Relaxed structures: R-3m RbErO2(0001) on F-43m InP(100)

10 cells of RbErO2(0001) on 6 of InP(100), with [1-100] along [001]; the film is strained by +3.1% and −0.8% in the plane and −0.7% along its normal. The learned potential PET-MAD placed the film on the substrate, for up to three pairs of terminations. DFT then relaxed up to 6 Å on each side of the interface, with the rest of the substrate held and the rest of the film rigid, and the same atoms of each slab alone.

The interface (30 Er, 48 In, 60 O, 48 P and 30 Rb atoms), relaxed in r2SCAN+rVV10:
216
Lattice="4.162 4.162 0 -12.4861 12.4861 0 0 0 57.6" pbc="T T F"
In -0.001 0.005 7.159
In -4.163 4.167 7.159
In -8.325 8.329 7.159
P 0.001 2.387 7.366
P 0.001 5.946 7.364
P -4.161 6.549 7.366
P -4.161 10.108 7.364
P -8.323 10.711 7.366
P -8.323 14.27 7.364
In 2.082 2.08 8.919
In -2.08 6.242 8.919
In 2.078 6.243 8.92
In -6.242 10.404 8.919
In -2.084 10.405 8.92
In -6.247 14.567 8.92
P -2.088 4.161 10.407
P 2.088 4.16 10.407
P -6.25 8.323 10.407
P -2.074 8.322 10.407
P -10.412 12.485 10.407
P -6.236 12.485 10.407
In 0 0 11.871
In -4.162 4.162 11.871
In 0 4.162 11.871
In -8.324 8.324 11.871
In -4.162 8.324 11.871
In -8.324 12.486 11.871
P 0 2.081 13.342
P -4.162 6.243 13.342
P 0 6.243 13.342
P -8.324 10.405 13.342
P -4.162 10.405 13.342
P -8.324 14.567 13.342
In -2.081 2.081 14.813
In 2.081 2.081 14.813
In -6.243 6.243 14.813
In -2.081 6.243 14.813
In -10.405 10.405 14.813
In -6.243 10.405 14.813
P -2.081 4.162 16.285
P 2.081 4.162 16.285
P -6.243 8.324 16.285
P -2.081 8.324 16.285
P -10.405 12.486 16.285
P -6.243 12.486 16.285
In 0 0 17.756
In -4.162 4.162 17.756
In 0 4.162 17.756
In -8.324 8.324 17.756
In -4.162 8.324 17.756
In -8.324 12.486 17.756
P 0 2.081 19.228
P -4.162 6.243 19.228
P 0 6.243 19.228
P -8.324 10.405 19.228
P -4.162 10.405 19.228
P -8.324 14.567 19.228
In -2.081 2.081 20.7
In 2.081 2.081 20.7
In -6.243 6.243 20.7
In -2.081 6.243 20.7
In -10.405 10.405 20.7
In -6.243 10.405 20.7
P -2.081 4.162 22.171
P 2.081 4.162 22.171
P -6.243 8.324 22.171
P -2.081 8.324 22.171
P -10.405 12.486 22.171
P -6.243 12.486 22.171
In 0 0 23.643
In -4.162 4.162 23.643
In 0 4.162 23.643
In -8.324 8.324 23.643
In -4.162 8.324 23.643
In -8.324 12.486 23.643
P 0.005 2.088 25.118
P 0.002 6.238 25.125
P -4.155 6.251 25.132
P -8.321 10.411 25.125
P -4.162 10.399 25.131
P -8.323 14.562 25.117
In -2.073 2.078 26.614
In 2.084 2.086 26.612
In -6.239 6.246 26.63
In -2.071 6.252 26.635
In -10.406 10.41 26.613
In -6.246 10.404 26.634
P -2.363 4.152 28.174
P 2.398 4.158 28.172
P -6.544 8.322 28.201
P -1.772 8.333 28.204
P -10.713 12.495 28.163
P -5.952 12.498 28.179
In 0.017 4.174 28.462
In -4.158 8.341 28.46
In -8.332 12.498 28.459
Rb -1.175 1.335 31.484
Rb -3.753 3.799 31.464
Rb -6.203 6.306 31.484
Rb -8.668 8.818 31.463
Rb -11.239 11.279 31.487
O 0.758 0.783 33.343
O -1.739 3.286 33.336
O -4.242 5.782 33.336
O -6.728 8.276 33.342
O -9.233 10.779 33.332
O 1.677 4.203 33.437
O -3.319 9.195 33.441
O -5.814 11.695 33.442
O -0.825 6.697 33.453
O -8.318 14.187 33.453
Er 0.249 2.777 34.408
Er -2.25 5.271 34.398
Er -4.746 7.77 34.407
Er -7.24 10.268 34.402
Er -9.742 12.762 34.404
Er 3.561 3.591 34.526
Er 1.064 6.09 34.517
Er -1.433 8.584 34.526
Er -3.93 11.085 34.52
Er -6.425 13.578 34.519
O -1.13 1.397 35.621
O 2.15 2.184 35.573
O -3.627 3.894 35.621
O -0.342 4.677 35.569
O -6.124 6.39 35.624
O -2.843 7.176 35.572
O -8.62 8.89 35.619
O -5.338 9.676 35.571
O -11.119 11.384 35.624
O -7.833 12.168 35.57
Rb 0.776 0.805 37.678
Rb -1.722 3.302 37.678
Rb 1.608 4.134 37.678
Rb -4.219 5.799 37.678
Rb -0.889 6.631 37.678
Rb -6.716 8.296 37.678
Rb -3.386 9.129 37.678
Rb -9.213 10.793 37.678
Rb -5.884 11.626 37.678
Rb -8.381 14.123 37.678
O 0.226 2.753 39.775
O 3.556 3.585 39.775
O -2.271 5.25 39.775
O 1.059 6.082 39.775
O -4.768 7.747 39.775
O -1.438 8.58 39.775
O -7.265 10.244 39.775
O -3.936 11.077 39.775
O -9.762 12.742 39.775
O -6.433 13.574 39.775
Er -1.167 1.359 40.89
Er 2.162 2.192 40.89
Er -3.665 3.857 40.89
Er -0.335 4.689 40.89
Er -6.162 6.354 40.89
Er -2.832 7.186 40.89
Er -8.659 8.851 40.89
Er -5.329 9.683 40.89
Er -11.156 11.348 40.89
Er -7.827 12.181 40.89
O 0.769 0.798 42.005
O -1.728 3.295 42.005
O 1.602 4.128 42.005
O -4.225 5.793 42.005
O -0.896 6.625 42.005
O -6.722 8.29 42.005
O -3.393 9.122 42.005
O -9.22 10.787 42.005
O -5.89 11.619 42.005
O -8.387 14.117 42.005
Rb 0.221 2.747 44.101
Rb 3.55 3.579 44.101
Rb -2.277 5.244 44.101
Rb 1.053 6.077 44.101
Rb -4.774 7.741 44.101
Rb -1.444 8.574 44.101
Rb -7.271 10.239 44.101
Rb -3.941 11.071 44.101
Rb -9.768 12.736 44.101
Rb -6.439 13.568 44.101
O -1.214 1.313 46.15
O 2.164 2.194 46.2
O -3.712 3.81 46.15
O -0.333 4.692 46.2
O -6.209 6.307 46.15
O -2.83 7.189 46.2
O -8.706 8.805 46.15
O -5.327 9.686 46.2
O -11.203 11.302 46.15
O -7.824 12.183 46.2
Er 0.754 0.783 47.279
Er -1.743 3.281 47.279
Er -4.24 5.778 47.279
Er -6.737 8.275 47.279
Er -9.235 10.772 47.279
Er 1.571 4.097 47.411
Er -0.926 6.595 47.411
Er -3.424 9.092 47.411
Er -5.921 11.589 47.411
Er -8.418 14.086 47.411
O 0.146 2.673 48.405
O -2.351 5.17 48.405
O -4.848 7.668 48.405
O -7.345 10.165 48.405
O -9.843 12.662 48.405
O 3.561 3.589 48.513
O 1.064 6.086 48.513
O -1.434 8.584 48.513
O -3.931 11.081 48.513
O -6.428 13.578 48.513
Rb -1.121 1.398 50.353
Rb -3.618 3.896 50.353
Rb -6.116 6.393 50.353
Rb -8.613 8.89 50.353
Rb -11.11 11.387 50.353

The strained slab of R-3m RbErO2(0001) alone (30 Er, 60 O and 30 Rb atoms), relaxed in r2SCAN+rVV10:
120
Lattice="4.162 4.162 0 -12.4861 12.4861 0 0 0 32" pbc="T T F"
Rb -1.213 1.313 6.652
Rb -3.711 3.81 6.652
Rb -6.208 6.307 6.652
Rb -8.705 8.804 6.652
Rb -11.202 11.302 6.652
O 0.758 0.787 8.414
O -1.739 3.284 8.414
O -4.236 5.781 8.414
O -6.734 8.279 8.414
O -9.231 10.776 8.414
O 1.682 4.208 8.534
O -0.815 6.705 8.534
O -3.313 9.203 8.534
O -5.81 11.7 8.534
O -8.307 14.197 8.534
Er 0.259 2.786 9.514
Er -2.238 5.283 9.514
Er -4.735 7.78 9.514
Er -7.232 10.277 9.514
Er -9.729 12.775 9.514
Er 3.568 3.598 9.64
Er 1.071 6.095 9.639
Er -1.426 8.592 9.64
Er -3.923 11.089 9.64
Er -6.42 13.586 9.64
O -1.121 1.405 10.722
O 2.156 2.185 10.667
O -3.618 3.902 10.722
O -0.341 4.682 10.667
O -6.115 6.4 10.722
O -2.838 7.18 10.667
O -8.613 8.897 10.722
O -5.336 9.677 10.667
O -11.11 11.394 10.722
O -7.833 12.174 10.667
Rb 0.781 0.81 12.79
Rb -1.716 3.307 12.79
Rb 1.613 4.139 12.79
Rb -4.213 5.804 12.79
Rb -0.884 6.636 12.79
Rb -6.711 8.301 12.79
Rb -3.381 9.134 12.79
Rb -9.208 10.799 12.79
Rb -5.878 11.631 12.79
Rb -8.375 14.128 12.79
O 0.232 2.758 14.886
O 3.561 3.59 14.886
O -2.265 5.255 14.886
O 1.064 6.087 14.886
O -4.763 7.752 14.886
O -1.433 8.585 14.886
O -7.26 10.249 14.886
O -3.93 11.082 14.886
O -9.757 12.746 14.886
O -6.427 13.579 14.886
Er -1.162 1.364 16.002
Er 2.168 2.197 16.002
Er -3.659 3.862 16.002
Er -0.33 4.694 16.002
Er -6.156 6.359 16.002
Er -2.827 7.191 16.002
Er -8.654 8.856 16.002
Er -5.324 9.688 16.002
Er -11.151 11.353 16.002
Er -7.821 12.186 16.002
O 0.775 0.803 17.116
O -1.722 3.3 17.116
O 1.607 4.133 17.116
O -4.22 5.798 17.116
O -0.89 6.63 17.116
O -6.717 8.295 17.116
O -3.387 9.127 17.116
O -9.214 10.792 17.116
O -5.885 11.624 17.116
O -8.382 14.121 17.116
Rb 0.226 2.752 19.213
Rb 3.556 3.584 19.213
Rb -2.271 5.249 19.213
Rb 1.058 6.082 19.213
Rb -4.768 7.746 19.213
Rb -1.439 8.579 19.213
Rb -7.266 10.244 19.213
Rb -3.936 11.076 19.213
Rb -9.763 12.741 19.213
Rb -6.433 13.573 19.213
O -1.209 1.318 21.261
O 2.17 2.199 21.312
O -3.706 3.815 21.261
O -0.327 4.697 21.312
O -6.204 6.312 21.261
O -2.825 7.194 21.312
O -8.701 8.81 21.261
O -5.322 9.691 21.312
O -11.198 11.307 21.261
O -7.819 12.188 21.312
Er 0.76 0.788 22.39
Er -1.737 3.286 22.39
Er -4.235 5.783 22.39
Er -6.732 8.28 22.39
Er -9.229 10.777 22.39
Er 1.576 4.102 22.523
Er -0.921 6.6 22.523
Er -3.418 9.097 22.523
Er -5.915 11.594 22.523
Er -8.413 14.091 22.523
O 0.152 2.678 23.517
O -2.345 5.175 23.517
O -4.843 7.673 23.517
O -7.34 10.17 23.517
O -9.837 12.667 23.517
O 3.566 3.594 23.625
O 1.069 6.091 23.625
O -1.428 8.588 23.625
O -3.925 11.086 23.625
O -6.423 13.583 23.625
Rb -1.116 1.403 25.464
Rb -3.613 3.901 25.464
Rb -6.11 6.398 25.464
Rb -8.607 8.895 25.464
Rb -11.104 11.392 25.464

The interface (30 Er, 48 In, 60 O, 48 P and 30 Rb atoms), relaxed in r2SCAN+rVV10:
216
Lattice="4.162 4.162 0 -12.4861 12.4861 0 0 0 60.48" pbc="T T F"
P 0.004 6.188 7.698
P -4.158 10.35 7.698
P -8.32 14.512 7.698
In -1.606 6.25 9.52
In 1.602 6.253 9.53
In -5.768 10.412 9.52
In -2.56 10.415 9.53
In -9.93 14.574 9.52
In -6.722 14.577 9.53
P -2.086 4.17 10.932
P 2.081 4.167 10.928
P -6.248 8.332 10.932
P -2.081 8.329 10.928
P -10.41 12.494 10.932
P -6.243 12.491 10.928
In -0.003 0.025 12.427
In -0.002 4.137 12.423
In -4.165 4.187 12.427
In -8.328 8.349 12.427
In -4.164 8.3 12.423
In -8.326 12.461 12.423
P 0 2.081 13.891
P -4.162 6.243 13.891
P 0 6.243 13.891
P -8.324 10.405 13.891
P -4.162 10.405 13.891
P -8.324 14.567 13.891
In -2.081 2.081 15.363
In 2.081 2.081 15.363
In -6.243 6.243 15.363
In -2.081 6.243 15.363
In -10.405 10.405 15.363
In -6.243 10.405 15.363
P -2.081 4.162 16.834
P 2.081 4.162 16.834
P -6.243 8.324 16.834
P -2.081 8.324 16.834
P -10.405 12.486 16.834
P -6.243 12.486 16.834
In 0 0 18.306
In -4.162 4.162 18.306
In 0 4.162 18.306
In -8.324 8.324 18.306
In -4.162 8.324 18.306
In -8.324 12.486 18.306
P 0 2.081 19.777
P -4.162 6.243 19.777
P 0 6.243 19.777
P -8.324 10.405 19.777
P -4.162 10.405 19.777
P -8.324 14.567 19.777
In -2.081 2.081 21.249
In 2.081 2.081 21.249
In -6.243 6.243 21.249
In -2.081 6.243 21.249
In -10.405 10.405 21.249
In -6.243 10.405 21.249
P -2.081 4.162 22.72
P 2.081 4.162 22.72
P -6.243 8.324 22.72
P -2.081 8.324 22.72
P -10.405 12.486 22.72
P -6.243 12.486 22.72
In 0 0 24.192
In -4.162 4.162 24.192
In 0 4.162 24.192
In -8.324 8.324 24.192
In -4.162 8.324 24.192
In -8.324 12.486 24.192
P 0 2.081 25.663
P -4.162 6.243 25.663
P 0 6.243 25.663
P -8.324 10.405 25.663
P -4.162 10.405 25.663
P -8.324 14.567 25.663
In 2.096 2.101 27.135
In 2.065 6.241 27.136
In -2.062 6.252 27.144
In -6.228 10.413 27.133
In -2.099 10.4 27.144
In -6.258 14.552 27.135
P -2.079 4.16 28.634
P 2.081 4.176 28.646
P -6.246 8.334 28.626
P -10.404 12.489 28.59
P -6.236 12.477 28.643
P -2.078 8.326 28.653
In 0.031 0.415 30.048
In -8.347 12.075 30.04
In -0.01 3.671 30.052
In -4.145 4.634 30.066
In -4.18 7.882 30.061
In -8.309 8.808 30.056
P 0.18 2.045 31.884
P -4.192 6.261 31.912
P -8.491 10.449 31.874
Rb 1.609 4.739 33.847
Rb -0.973 7.178 33.842
Rb -3.355 9.739 33.84
Rb -8.396 14.709 33.83
Rb -5.952 12.149 33.853
O 3.561 4.187 35.769
O 1.057 6.689 35.774
O -1.438 9.18 35.774
O -3.931 11.677 35.773
O -6.436 14.175 35.776
O 0.317 3.45 35.886
O -2.18 5.941 35.89
O -4.674 8.442 35.877
O -7.177 10.934 35.901
O -9.668 13.433 35.877
Er -1.112 2.016 36.811
Er -3.612 4.509 36.809
Er -6.106 7.01 36.816
Er -8.609 9.502 36.807
Er -11.101 12.003 36.812
Er 2.204 2.833 36.932
Er -0.293 5.331 36.941
Er -2.793 7.829 36.94
Er -5.286 10.322 36.94
Er -7.788 12.823 36.942
O 0.793 1.422 37.994
O -1.705 3.918 37.998
O 1.676 4.801 38.049
O -4.205 6.418 37.998
O -6.697 8.909 37.998
O -9.202 11.412 37.998
O -0.824 7.3 38.053
O -3.321 9.794 38.053
O -5.817 12.292 38.053
O -8.318 14.791 38.051
Rb 0.247 3.374 40.097
Rb 3.576 4.207 40.097
Rb -2.251 5.872 40.097
Rb 1.079 6.704 40.097
Rb -4.748 8.369 40.097
Rb -1.418 9.201 40.097
Rb -7.245 10.866 40.097
Rb -3.915 11.698 40.097
Rb -9.742 13.363 40.097
Rb -6.413 14.196 40.097
O -1.135 1.993 42.193
O 2.195 2.825 42.193
O -3.632 4.49 42.193
O -0.303 5.322 42.193
O -6.129 6.987 42.193
O -2.8 7.82 42.193
O -8.627 9.484 42.193
O -5.297 10.317 42.193
O -11.124 11.982 42.193
O -7.794 12.814 42.193
Er 0.801 1.432 43.308
Er -1.696 3.929 43.308
Er 1.633 4.761 43.308
Er -4.194 6.426 43.308
Er -0.864 7.259 43.308
Er -6.691 8.924 43.308
Er -3.361 9.756 43.308
Er -9.188 11.421 43.308
Er -5.858 12.253 43.308
Er -8.355 14.75 43.308
O 0.24 3.368 44.423
O 3.57 4.2 44.423
O -2.257 5.865 44.423
O 1.073 6.697 44.423
O -4.754 8.362 44.423
O -1.425 9.195 44.423
O -7.251 10.859 44.423
O -3.922 11.692 44.423
O -9.749 13.357 44.423
O -6.419 14.189 44.423
Rb -1.141 1.987 46.519
Rb 2.189 2.819 46.519
Rb -3.638 4.484 46.519
Rb -0.308 5.317 46.519
Rb -6.135 6.981 46.519
Rb -2.806 7.814 46.519
Rb -8.632 9.479 46.519
Rb -5.303 10.311 46.519
Rb -11.13 11.976 46.519
Rb -7.8 12.808 46.519
O 0.803 1.434 48.619
O -1.694 3.932 48.619
O 1.586 4.715 48.568
O -4.191 6.429 48.619
O -0.911 7.212 48.568
O -6.688 8.926 48.619
O -3.408 9.71 48.568
O -9.186 11.423 48.619
O -5.905 12.207 48.568
O -8.403 14.704 48.568
Er 3.555 4.185 49.697
Er 1.058 6.683 49.697
Er -1.439 9.18 49.697
Er -3.937 11.677 49.697
Er -6.434 14.174 49.697
Er 0.21 3.337 49.829
Er -2.288 5.835 49.829
Er -4.785 8.332 49.829
Er -7.282 10.829 49.829
Er -9.779 13.326 49.829
O -1.215 1.913 50.823
O -3.712 4.41 50.823
O -6.209 6.907 50.823
O -8.707 9.405 50.823
O -11.204 11.902 50.823
O 2.199 2.829 50.931
O -0.298 5.326 50.931
O -2.795 7.824 50.931
O -5.292 10.321 50.931
O -7.789 12.818 50.931
Rb 1.68 4.801 52.771
Rb -0.818 7.298 52.771
Rb -3.315 9.795 52.771
Rb -5.812 12.292 52.771
Rb -8.309 14.789 52.771
